Relaxed structures: Ga3W on amorphous Al2O3

The learned potential PET-MAD made the oxide and the electrode by melting and quenching. DFT then relaxed the atoms toward forces of 0.1 eV/Å.

A periodic stack of oxide and electrode (Al58Ga50O87W17), relaxed in r2SCAN:
212
Lattice="10.5 0 0 0 10.5 0 0 0 28.3893" pbc="T T T"
O 8.852 2.151 0.139
Al 1.532 2.806 0.334
O 0.751 6.486 0.259
O 8.986 5.561 0.409
O 6.354 6.467 0.387
O 8.753 8.085 0.352
O 4.305 9.985 0.409
O 3.33 2.331 0.545
Al 8.388 9.904 0.463
Al 4.652 1.121 0.653
O 0.159 3.778 1.018
O 1.729 9.243 1.012
Al 5.038 5.521 1.059
Al 7.354 7.557 1.285
O 0.939 1.285 1.362
O 3.423 6.14 1.359
O 6.89 9.186 1.494
Al 10.398 5.425 1.611
Al 9.056 2.11 1.904
O 8.504 0.408 1.977
O 5.758 1.24 2.031
O 7.744 3.263 2.434
O 5.719 4.835 2.487
Al 1.915 9.334 2.736
O 1.068 6.048 2.829
Al 6.84 10.402 2.761
O 7.327 6.829 2.888
Al 2.752 6.344 2.957
Al 0.917 1.131 3.15
Al 7.614 4.979 3.058
Al 6.352 2.434 3.195
O 9.36 5.323 3.21
O 10.113 2.328 3.336
O 2.608 0.34 3.39
O 0.32 9.882 3.457
O 2.687 7.992 3.632
O 3.318 5.068 4.003
O 5.98 9.27 4.021
O 7.141 1.13 4.147
O 5.041 3.003 4.217
Al 5.137 4.806 4.178
Al 0.066 6.009 4.311
Al 6.623 7.599 4.31
O 7.006 4.588 4.694
O 5.286 6.513 4.825
O 1.308 1.809 5.005
Al 10.443 2.929 4.977
O 0.4 7.568 5.117
Al 10.475 9.347 5.118
Al 2.53 0.588 5.167
O 0.743 4.571 5.229
Al 2.337 8.057 5.462
Al 2.532 4.779 5.605
O 7.709 7.755 5.615
Al 5.259 9.911 5.557
O 4.181 0.848 5.731
Al 7.743 1.192 5.823
O 1.646 9.669 5.797
Al 4.828 2.523 5.92
O 8.932 2.68 5.86
O 4.103 8.638 6.016
O 9.145 10.152 5.97
Al 7.618 3.926 6.248
O 2.793 6.472 6.197
O 3.667 3.735 6.355
Al 4.534 6.958 6.371
O 6.516 2.51 6.481
O 6.685 10.312 6.522
Al 7.92 9.038 6.734
O 7.921 5.17 7.361
O 5.46 6.598 7.751
Al 7.215 6.51 8.184
O 7.827 8.235 8.299
Ga 4.82 5.689 9.485
Ga 0.559 3.111 9.559
Ga 9.403 1.026 9.838
Ga 5.068 3.239 9.846
Ga 0.426 5.563 9.986
Ga 10.347 7.893 10.028
Ga 6.388 1.105 10.117
Ga 7.631 9.221 10.167
Ga 2.798 2.287 10.448
Ga 7.079 5.957 10.733
Ga 2.682 6.499 10.828
Ga 1.721 10.15 10.867
Ga 4.303 10.117 10.895
Ga 8.965 3.886 10.97
Ga 4.946 7.668 11.434
W 9.854 9.65 11.863
Ga 0.568 1.943 12.018
W 6.651 3.522 12.145
Ga 4.034 4.339 12.18
W 9.364 6.341 12.24
Ga 8.431 1.573 12.391
W 7.508 7.987 12.549
Ga 1.175 7.785 12.588
Ga 5.565 1.189 12.724
W 1.205 4.87 12.693
W 6.023 5.823 13.236
Ga 2.818 2.293 13.256
W 3.3 6.648 13.582
Ga 8.64 4.281 13.707
Ga 7.613 10.21 13.803
Ga 3.522 10.32 13.82
Ga 0.114 0.475 14.206
Ga 5.499 8.376 14.192
W 9.607 8.462 14.213
W 0.54 3.074 14.55
Ga 5.708 3.384 14.643
W 0.285 6.021 14.678
W 3.154 4.38 14.802
Ga 8.01 6.452 14.972
W 1.595 8.873 14.998
W 8.047 2.067 15.133
Ga 5.717 0.448 15.689
W 2.251 1.456 15.733
Ga 5.133 6.211 15.752
Ga 8.604 10.144 16.143
Ga 2.453 6.622 16.173
W 3.893 8.951 16.162
W 9.221 4.157 16.259
Ga 10.282 1.683 16.778
W 1.441 4.15 16.812
Ga 10.197 8.245 16.872
Ga 4.106 3.083 16.951
Ga 1.665 9.891 17.484
Ga 7.139 2.981 17.583
Ga 7.664 5.828 17.728
Ga 6.139 7.995 17.674
Ga 4.063 0.558 17.895
Ga 10.377 6.054 17.949
Ga 5.277 5.126 18.215
Ga 3.663 7.671 18.429
Ga 7.751 9.785 18.524
Ga 1.943 2.149 18.615
Ga 9.786 3.429 18.745
Ga 2.509 5.468 18.877
Ga 6.176 1.255 19.094
Ga 10.193 10.265 19.058
Ga 0.129 1.805 20.498
O 2.329 5.503 20.86
O 9.919 6.98 20.94
O 6.087 1.254 21.038
O 5.15 4.058 21.368
Al 0.839 6.251 21.604
O 6.998 6.569 21.625
O 7.753 3.579 21.664
Al 6.649 4.907 21.882
Al 3.723 4.996 21.861
Al 8.585 7.477 21.903
O 7.532 8.923 21.885
Al 6.761 10.459 22.045
Al 9.49 3.439 22.17
Al 6.144 2.558 22.32
O 0.217 4.781 22.498
Al 5.892 7.822 22.478
O 4.299 6.63 22.578
O 5.246 9.563 22.672
O 1.469 7.313 22.915
O 7.308 1.203 23.193
O 2.925 4.134 23.227
O 4.802 1.925 23.554
O 6.26 4.444 23.576
O 9.136 7.249 23.635
Al 4.485 0.114 23.846
O 9.366 3.062 23.849
Al 1.229 4.453 23.936
Al 2.952 6.851 23.902
O 6.473 7.385 24.076
Al 3.12 2.548 24.233
O 2.822 0.576 24.288
Al 8.345 1.855 24.467
Al 0.245 7.305 24.475
Al 5.872 5.779 24.582
O 1.431 2.897 24.73
O 3.245 8.433 24.837
O 1.469 5.968 24.863
O 0.471 9.081 25.009
Al 8.027 7.361 25.094
O 4.237 6.111 25.162
Al 2.096 9.754 25.241
O 5.367 0.139 25.398
O 9.632 1.025 25.419
O 8.021 9.134 25.581
Al 5.433 1.89 25.685
O 7.155 2.177 25.732
O 3.981 2.887 25.789
Al 0.2 2.449 25.915
O 7.076 5.953 25.92
Al 9.619 9.843 25.971
O 9.622 7.122 26.103
Al 4.224 7.58 26.109
Al 6.506 9.677 26.394
O 9.977 3.87 26.535
O 5.611 8.281 26.741
O 2.145 9.956 26.99
O 1.08 1.79 27.323
Al 6.622 5.304 27.449
Al 3.899 3.346 27.523
O 3.119 7.411 27.482
O 7.291 0.182 27.632
O 5.434 1.993 27.617
Al 7.31 2.046 27.568
O 9.919 10.025 27.73
O 7.413 3.842 27.755
O 2.358 4.285 27.836
Al 9.732 6.916 27.835
O 4.933 4.747 27.86
Al 9.208 3.882 28.056
Al 0.966 0.21 28.25
Al 2.36 5.988 28.218
Al 3.034 9.046 28.223

A periodic stack of oxide and electrode (Al58Ga50O87W17), relaxed in r2SCAN:
212
Lattice="10.5 0 0 0 10.5 0 0 0 28.0103" pbc="T T T"
O 9.382 0.962 0.149
O 2.105 2.043 0.321
O 6.687 2.533 0.352
O 6.45 7.638 0.551
O 1.784 10.073 0.598
Al 1.795 8.158 0.723
Al 7.774 1.242 0.928
Al 10.398 10.121 0.903
O 3.709 8.253 1.001
O 10.469 3.346 1.107
O 4.727 3.785 1.145
Al 6.569 4.247 1.166
Al 1.086 4.852 1.297
O 1.882 6.545 1.54
Al 1.974 1.048 1.728
O 0.177 8.464 1.666
O 10.005 5.531 1.959
Al 6.788 7.356 2.296
Al 9.379 3.905 2.375
O 6.3 5.683 2.353
O 0.41 0.637 2.452
O 7.655 3.729 2.458
O 8.128 0.842 2.562
Al 3.784 3.445 2.595
O 2.294 4.403 2.663
Al 10.085 7.135 2.658
Al 4.066 8.403 2.726
O 3.268 1.692 2.843
O 8.377 7.529 3.091
O 5.783 8.62 3.092
Al 2.284 6.097 3.183
Al 9.547 1.158 3.488
O 3.744 6.907 3.656
O 3.228 9.603 3.727
O 9.787 2.931 3.825
Al 6.78 4.649 3.911
O 0.813 6.716 3.923
O 4.887 3.821 3.957
Al 3.712 0.764 4.293
O 8.575 5.311 4.497
O 5.507 0.601 4.682
Al 5.975 9.361 4.752
O 6.367 6.28 4.886
Al 8.044 6.997 4.868
O 9.399 0.311 5.064
O 7.28 3.318 5.162
Al 4.695 6.698 5.234
O 2.376 3.119 5.272
Al 9.129 3.831 5.267
O 7.467 8.763 5.391
Al 3.924 3.855 5.509
O 4.673 8.457 5.646
Al 2.968 9.071 5.579
Al 6.259 1.979 5.702
Al 0.626 6.71 5.705
O 9.553 7.565 5.761
O 2.993 0.342 5.89
Al 9.083 9.252 5.953
O 0.38 4.993 6.117
O 3.886 5.463 6.064
O 1.826 7.928 6.072
O 4.688 2.486 6.401
O 9.899 2.705 6.484
Al 1.12 3.405 6.458
Al 9.098 1.164 6.684
O 7.341 1.257 6.881
Al 3.372 1.493 7.269
O 9.499 10.11 7.444
O 1.955 2.481 7.77
Ga 6.635 1.489 8.813
Ga 0.142 10.014 9.1
Ga 4.34 10.474 9.128
Ga 2.406 8.604 9.298
Ga 0.907 1.975 9.472
Ga 5.211 3.543 9.595
Ga 7.409 6.68 9.827
Ga 9.656 7.824 10.246
Ga 1.374 6.559 10.578
Ga 5.335 8.02 10.643
Ga 8.332 1.64 10.657
Ga 0.098 3.978 10.766
Ga 7.42 4.259 10.855
Ga 3.902 1.939 11.046
Ga 2.779 4.373 11.015
Ga 6.075 0.112 11.192
Ga 2.303 10.38 11.289
Ga 5.123 5.026 11.837
Ga 7.925 8.909 11.911
Ga 10.155 0.33 12.021
Ga 3.124 7.987 12.025
Ga 9.061 5.889 12.185
W 1.688 2.144 12.592
W 6.136 2.431 12.592
W 9.108 3.159 12.83
Ga 0.808 7.386 13.146
Ga 4.009 0.739 13.469
Ga 7.916 0.789 13.597
W 3.678 3.461 13.667
Ga 0.95 4.357 13.662
W 7.051 4.593 13.772
Ga 5.069 6.426 13.977
W 1.635 9.932 13.992
Ga 7.412 7.452 14.183
W 9.553 9.197 14.163
W 10.449 1.487 14.466
W 9.603 6.065 14.743
Ga 3.434 8.057 14.763
W 5.83 1.701 15.085
Ga 2.879 5.445 15.198
Ga 8.412 3.091 15.407
W 2.441 2.002 15.459
Ga 6.296 9.348 15.501
Ga 5.309 4.161 15.877
W 0.999 7.317 15.881
W 3.831 10.373 15.965
W 8.364 0.49 16.167
Ga 0.365 4.415 16.28
W 0.659 9.947 16.439
Ga 7.422 5.884 16.462
W 8.855 8.376 16.506
W 10.398 1.912 17.125
Ga 4.301 2.235 17.585
Ga 6.084 0.46 17.752
Ga 2.42 5.932 17.837
Ga 5.121 6.015 17.844
Ga 2.547 8.613 17.89
Ga 7.901 2.417 18.035
Ga 9.623 6.141 17.992
Ga 5.027 8.586 17.968
Ga 1.97 3.407 18.099
Ga 2.225 0.767 18.253
Ga 9.472 10.297 18.585
Ga 5.912 3.818 18.682
Ga 0.292 8.143 18.898
Ga 7.405 8.809 18.853
Ga 9.886 3.826 18.995
Al 3.013 0.76 20.699
O 4.412 2.072 20.942
O 7.448 8.604 20.887
O 7.269 1.113 21.051
O 9.685 3.543 21.05
O 1.974 2.406 21.417
O 1.922 10.092 21.363
Al 8.359 10.079 21.524
O 4.518 10.204 21.53
O 9.712 0.918 21.578
Al 8.578 2.246 21.576
Al 5.631 1.074 21.714
Al 3.486 3.136 21.927
O 3.731 4.863 21.901
O 5.128 7.43 22.037
Al 6.948 7.385 22.016
Al 0.64 3.323 22.079
Al 0.431 10.285 22.117
O 6.819 5.525 22.324
O 9.712 9.004 22.311
Al 5.045 5.748 22.528
Al 4.242 8.874 22.611
O 1.277 4.767 22.887
O 7.969 2.829 23.155
O 7.839 10.345 23.279
O 5.71 1.679 23.357
Al 7.773 4.558 23.539
O 7.564 7.698 23.617
O 0.167 2.804 23.747
O 3.513 3.132 23.73
Al 2.878 4.838 23.731
O 2.859 8.759 23.763
O 0.672 0.122 23.883
Al 8.881 8.92 23.926
O 5.233 9.155 24.104
Al 7.355 1.304 24.224
O 4.481 5.646 24.213
O 9.235 5.191 24.297
Al 0.322 4.444 24.522
Al 1.371 9.192 24.611
Al 0.026 1.472 24.839
Al 4.686 2.178 24.778
O 10.396 8.253 24.839
Al 6.525 8.319 24.946
O 6.981 4.6 25.141
O 1.867 5.234 25.18
Al 3.826 9.602 25.165
O 3.644 0.869 25.35
O 8.883 1.082 25.365
O 7.931 9.133 25.621
O 6.219 1.285 25.661
Al 5.334 5.244 25.757
Al 8.582 4.838 26.072
O 6.209 6.944 26.06
O 2.251 9.572 26.094
O 1.054 1.656 26.238
O 4.745 3.528 26.188
O 10.058 3.854 26.254
Al 10.236 7.774 26.527
O 4.941 9.144 26.585
O 8.989 6.55 26.729
Al 2.313 5.821 26.775
Al 8.619 10.413 26.756
Al 2.512 0.764 26.944
Al 5.688 0.229 26.965
O 4.039 6.228 26.959
O 1.329 7.287 27.17
Al 7.381 6.745 27.375
O 9.852 9.239 27.378
Al 0.686 2.958 27.486
O 1.703 4.516 27.719
O 7.261 5.031 27.704
Al 4.816 7.711 27.654
O 4.357 1.053 27.778
Al 4.977 2.705 27.764
O 7.143 10.437 27.865

A periodic stack of oxide and electrode (Al58Ga50O87W17), relaxed in r2SCAN:
212
Lattice="10.5 0 0 0 10.5 0 0 0 28.6591" pbc="T T T"
O 8.973 8.945 0.075
O 6.74 0.638 0.326
O 1.224 1.357 0.312
O 8.899 2.535 0.537
O 6.396 8.004 0.471
Al 7.1 6.425 0.551
Al 10.075 7.694 0.707
Al 7.302 9.462 0.694
Al 10.425 2.077 1.238
Al 2.759 1.94 1.276
O 5.619 5.559 1.319
Al 4.06 6.573 1.285
O 8.669 6.81 1.53
Al 2.585 9.254 1.48
Al 7.727 1.505 1.736
O 1.073 8.185 1.691
O 3.721 3.299 1.954
O 2.882 0.379 2.237
O 6.613 2.751 2.203
O 3.841 8.166 2.223
Al 5.396 3.943 2.267
O 2.77 5.748 2.307
O 1.22 2.683 2.418
O 7.573 10.157 2.369
O 9.497 1.399 2.623
Al 1.657 6.96 2.96
Al 8.877 6.526 3.216
O 0.12 6.2 3.314
Al 2.968 4.11 3.399
Al 0.266 1.861 3.752
O 4.725 4.675 3.783
O 8.483 4.954 3.915
Al 2.928 0.739 3.988
Al 7.466 9.457 3.966
O 8.658 8.024 4.15
Al 4.184 8.294 4.058
O 6.058 8.414 4.204
O 2.303 7.886 4.306
O 3.292 2.418 4.38
O 1.215 0.562 4.528
Al 10.479 4.907 4.539
O 1.805 4.782 4.685
O 3.955 9.995 4.657
O 10.372 3.135 4.853
O 7.51 0.174 5.332
Al 4.953 5.316 5.388
O 4.455 7.032 5.401
O 6.026 2.891 5.541
Al 8.018 4.818 5.643
Al 9.226 7.662 5.847
Al 4.33 2.628 5.85
O 6.588 5.83 5.913
O 9.537 5.885 5.905
Al 6.103 7.667 5.892
Al 1.83 7.894 6.044
O 0.149 8.646 6.016
Al 7.283 1.88 6.138
Al 0.811 10.324 6.169
O 3.865 4.299 6.364
O 8.448 3.255 6.457
Al 2.16 4.835 6.497
Al 4.01 10.121 6.497
Al 10.194 2.747 6.619
O 7.742 8.227 6.613
O 2.355 9.494 6.683
O 10.331 1.053 6.824
O 4.011 1.277 6.83
O 5.459 9.15 6.825
O 1.917 6.463 6.911
Al 7.098 9.865 7.035
O 0.977 3.747 7.303
O 7.135 1.004 7.659
Ga 1.32 3.832 9.332
Ga 7.005 1.474 9.573
Ga 3.725 4.413 9.632
Ga 10.091 7.94 9.807
Ga 7.896 3.902 9.989
Ga 7.777 9.115 10.017
Ga 5.238 9.523 9.986
Ga 0.969 10.098 10.001
Ga 9.849 5.411 10.229
Ga 3.011 8.498 10.228
Ga 1.833 6.292 10.293
Ga 5.898 5.405 10.368
Ga 4.613 1.584 10.5
Ga 9.263 1.018 10.711
Ga 1.96 1.779 10.75
Ga 5.2 7.523 11.758
Ga 4.022 3.796 12.083
Ga 8.014 7.221 12.089
W 1.298 4.232 12.179
Ga 0.017 8.995 12.329
Ga 9.145 4.179 12.521
Ga 7.946 9.883 12.616
Ga 5.155 10.336 12.586
Ga 6.68 4.138 12.677
Ga 2.518 9.648 12.654
Ga 2.699 6.513 12.898
Ga 7.651 1.829 12.983
Ga 10.439 1.954 12.999
W 10.489 6.349 13.165
W 2.569 1.932 13.536
W 5.172 2.343 13.994
W 5.255 5.842 13.987
W 6.265 8.292 14.225
Ga 2.978 4.436 14.372
W 8.198 5.946 14.547
W 9.049 8.476 14.478
W 1.23 8.176 14.577
W 0.279 4.157 14.736
W 3.762 10.467 14.801
W 6.671 0.242 14.889
Ga 3.759 7.78 14.951
Ga 0.993 0.334 15.149
Ga 8.624 1.988 15.432
Ga 6.657 3.897 15.539
W 2.723 2.427 16.019
W 10.426 6.488 16.049
W 6.135 6.456 16.357
Ga 4.299 4.499 16.59
W 7.831 8.419 16.628
Ga 5.173 1.816 16.651
W 8.938 4.364 16.654
Ga 5.208 9.092 16.779
Ga 0.246 2.313 16.865
Ga 10.397 9.163 16.877
Ga 1.558 4.568 17.183
Ga 7.26 0.344 17.432
Ga 2.016 7.3 17.398
Ga 3.23 0.179 17.491
Ga 7.458 2.57 18.312
Ga 8.466 6.549 18.29
Ga 4.384 7.045 18.308
Ga 0.9 0.466 18.532
Ga 6.474 4.798 18.466
Ga 8.66 9.291 18.972
Ga 9.825 3.098 19.145
Ga 0.112 5.577 19.052
Ga 5.452 6.147 20.56
Al 9.072 10.258 21.278
Al 8.823 2.519 21.582
O 0.278 9.345 21.551
O 7.707 0.986 21.659
O 3.779 7.192 21.731
O 10.074 1.185 21.793
O 4.592 4.672 21.771
O 6.961 6.5 21.835
O 2.989 10.336 21.849
O 5.128 1.839 21.926
O 7.446 3.757 21.873
O 1.927 2.179 22.046
O 5.669 9.324 22.029
Al 1.125 0.337 22.115
Al 5.778 3.493 22.297
Al 3.906 8.855 22.26
Al 6.241 0.495 22.424
Al 3.477 1.465 22.381
O 9.777 3.807 22.495
O 8.467 8.939 22.508
Al 8.363 5.194 22.627
Al 3.454 5.722 22.634
O 9.754 6.424 22.648
Al 6.908 8.097 22.557
Al 10.075 8.157 22.591
Al 0.962 3.449 22.831
O 1.773 5.113 22.971
O 1.276 0.032 23.902
Al 0.553 6.128 23.865
O 0.79 7.889 23.909
O 3.588 8.584 23.99
O 5.75 3.429 24.078
O 6.043 0.541 24.178
O 3.535 1.63 24.153
O 7.927 5.444 24.316
O 4.133 5.895 24.264
O 6.436 7.953 24.279
O 1.015 2.896 24.524
Al 1.962 8.977 24.745
Al 1.966 1.305 24.93
Al 5.084 1.982 24.983
Al 4.758 7.482 24.966
Al 5.173 4.734 25.174
Al 7.37 6.744 25.281
O 0.35 5.522 25.502
Al 6.087 10.036 25.714
O 4.333 3.436 26.034
O 5.842 6.157 25.991
O 2.523 10.192 26.034
Al 0.723 3.781 26.056
O 2.336 7.631 26.157
O 8.772 7.343 26.255
O 4.905 8.75 26.277
O 7.615 9.804 26.399
O 5.317 0.976 26.46
O 1.78 2.026 26.611
Al 9.563 5.831 26.91
Al 9.066 9.102 26.905
O 0.068 9.953 26.87
O 9.702 3.942 26.968
Al 3.347 8.791 27.092
Al 3.13 3.085 27.206
O 2.066 4.532 27.193
Al 1.966 6.354 27.375
Al 1.464 0.301 27.469
O 6.656 3.099 27.641
Al 5.709 1.716 28
Al 8.236 3.633 27.956
O 8.075 5.444 28.071
O 0.273 6.633 28.071
O 3.303 6.972 28.399
O 3.89 2.074 28.456
O 2.636 9.672 28.453

A periodic stack of oxide and electrode (Al58Ga50O87W17), relaxed in r2SCAN:
212
Lattice="10.5 0 0 0 10.5 0 0 0 27.9664" pbc="T T T"
Al 4.671 2.382 0.047
O 9.08 6.02 0.158
O 8.314 0.681 0.285
O 8.1 3.345 0.347
Al 4.986 5.491 0.616
Al 7.793 7.363 0.685
O 3.931 8.715 0.782
O 5.437 3.79 0.927
O 6.05 6.819 0.857
O 3.25 5.676 0.973
O 4.602 1.148 1.336
Al 2.245 7.979 1.279
O 0.837 6.731 1.444
Al 3 0.216 1.517
Al 0.753 2.521 1.475
O 7.154 8.938 1.585
Al 7.005 3.511 1.811
O 1.579 3.957 1.935
Al 8.58 0.982 1.964
Al 5.481 8.309 1.951
O 1.73 9.524 2.109
O 2.085 1.573 2.157
O 8.594 7.107 2.275
O 7.052 1.805 2.491
O 9.811 2.226 2.458
Al 2.202 5.565 2.533
O 9.439 10.073 2.495
Al 10.184 6.691 2.86
O 2.904 7.292 2.893
Al 5.438 1.043 2.982
O 7.013 4.765 2.957
Al 8.365 8.752 2.975
O 5.052 9.776 2.988
Al 2.71 2.956 3.223
O 3.396 4.621 3.525
O 5.776 7.462 3.59
Al 0.54 9.657 3.561
O 4.234 2.123 3.77
O 0.74 5.657 3.789
O 10.036 8.167 3.887
Al 10.288 2.153 4.172
Al 6.787 6.023 4.152
O 1.437 2.688 4.468
Al 3.127 7.907 4.548
Al 5.88 9.22 4.544
O 10.427 0.468 4.646
O 7.685 9.017 4.612
O 6.066 0.676 4.79
O 1.743 8.97 4.878
O 8.892 2.725 5.114
O 8.198 6.447 5.089
Al 3.947 5.025 5.155
Al 4.517 2.101 5.545
O 5.668 5.343 5.482
Al 1.06 5.708 5.538
O 2.803 6.361 5.499
Al 9.101 7.871 5.512
O 4.355 8.892 5.489
Al 7.347 1.696 5.605
O 3.473 3.56 5.989
O 6.074 2.799 6.126
O 3.193 1.111 6.253
Al 1.877 2.657 6.266
O 0.184 7.007 6.251
Al 9.808 0.447 6.366
O 0.695 4.232 6.402
Al 1.025 8.537 6.485
O 9.901 9.226 6.561
Al 9.656 3.348 6.716
O 8.211 0.87 6.802
Al 3.68 9.987 6.821
O 0.296 1.862 6.877
Al 6.434 4.391 6.857
O 8.189 4.198 7.29
O 2.27 9.139 7.565
Ga 5.707 10.49 8.376
Ga 6.979 8.127 8.686
Ga 2.892 3.434 9.105
Ga 5.43 4.736 9.226
Ga 8.253 4.713 9.235
Ga 2.501 6.109 9.545
Ga 6.745 1.92 9.619
Ga 1.96 9.023 9.632
Ga 10.479 5.707 9.827
Ga 3.371 0.85 9.999
Ga 10.079 2.876 10.118
Ga 9.544 8.162 10.082
Ga 7.89 10.115 10.142
Ga 0.143 0.322 10.307
Ga 6.017 6.828 10.649
Ga 5.285 9.523 10.735
Ga 4.732 2.846 11.049
Ga 1.827 3.446 11.444
Ga 3.478 7.851 11.435
W 7.474 3.644 11.603
W 4.084 5.199 11.67
W 8.587 1.352 12.046
Ga 8.688 6.366 11.952
Ga 1.514 6.065 12.159
W 7.421 8.612 12.331
W 5.98 1.123 12.457
W 9.867 4.125 12.647
Ga 2.022 9.985 12.927
Ga 9.885 9.698 12.971
Ga 3.349 1.67 13.107
Ga 5.795 6.712 13.196
W 0.557 1.693 13.292
W 4.878 9.458 13.368
W 5.622 3.901 13.521
W 2.093 4.134 13.984
W 2.685 7.74 14.018
W 7.988 2.412 14.283
W 8.048 5.037 14.256
Ga 7.364 10.229 14.267
Ga 0.412 6.267 14.475
Ga 8.82 7.862 14.462
Ga 4.045 5.717 14.762
W 5.26 1.373 14.953
Ga 10.22 3.652 15.249
W 0.802 9.064 15.159
W 1.91 1.969 15.439
Ga 3.244 10.12 15.366
Ga 9.908 0.912 15.724
Ga 4.121 3.492 16.023
Ga 5.749 9.477 16.21
Ga 6.959 3.421 16.498
W 7.421 0.926 16.642
Ga 8.377 6.406 16.619
Ga 1.744 4.566 16.71
Ga 5.831 5.5 16.743
Ga 4.496 7.53 16.75
Ga 8.701 9.105 16.76
Ga 2.079 7.31 16.911
Ga 1.79 0.136 17.461
Ga 5.107 1.451 17.747
Ga 10.476 6.138 18.01
Ga 0.389 8.766 18.146
Ga 0.962 2.644 18.158
Ga 9.219 1.661 18.28
Ga 3.061 1.763 19.108
Ga 7.281 10.446 19.103
O 0.189 6.074 19.957
Ga 9.572 9.963 20.021
O 8.092 5.199 20.447
Al 9.718 4.974 20.948
Al 0.616 7.51 20.947
O 0.27 0.642 21.24
O 3.126 1.022 21.176
O 9.678 8.483 21.489
O 1.944 8.663 21.506
O 8.338 2.522 21.554
O 0.302 3.671 21.629
Al 1.822 10.429 21.632
Al 9.954 2.078 21.866
O 5.252 3.022 21.905
Al 7.666 6.018 21.897
O 1.556 6.316 22.107
O 6.933 7.619 22.236
Al 3.814 2.135 22.31
Al 6.964 3.16 22.325
O 3.027 3.744 22.64
Al 1.495 4.599 22.592
O 9.384 5.899 22.555
O 6.566 4.908 22.669
Al 8.373 8.669 22.703
Al 4.721 4.612 22.816
O 4.184 6.347 22.845
Al 2.666 7.559 22.835
O 4.137 8.786 23.174
O 7.817 10.19 23.212
Al 5.461 7.567 23.261
O 2.018 0.194 23.436
O 9.905 1.582 23.635
O 4.345 1.335 23.913
O 7.004 2.337 23.954
Al 8.224 1.05 24.144
Al 10.345 6.587 24.087
Al 3.647 10.198 24.096
O 0.765 4.911 24.171
O 8.887 7.808 24.172
O 1.426 7.758 24.306
Al 0.819 0.993 24.479
O 5.01 4.16 24.552
O 6.102 7.081 24.837
Al 5.471 2.441 24.868
O 1.398 2.42 25.4
Al 0.516 3.989 25.624
Al 5.627 5.499 25.564
Al 8.048 7.142 25.618
O 3.372 9.339 25.638
O 9.835 6.387 25.839
Al 1.64 8.792 25.801
O 8.366 0.792 25.893
O 0.926 10.45 25.876
O 9.409 3.499 26.186
O 7.27 5.487 26.236
O 5.507 2.188 26.537
Al 1.761 1.487 26.934
O 4.425 5.35 26.853
O 5.83 9.934 26.886
O 1.219 4.988 26.965
O 8.017 8.286 27.035
Al 7.528 10.071 27.079
Al 8.982 1.987 27.203
Al 8.485 4.662 27.179
Al 4.198 9.661 27.2
O 1.442 7.896 27.329
Al 2.835 4.667 27.521
Al 0.251 6.492 27.495
O 2.987 2.903 27.55
O 2.855 0.302 27.683
O 0.278 1.935 27.855
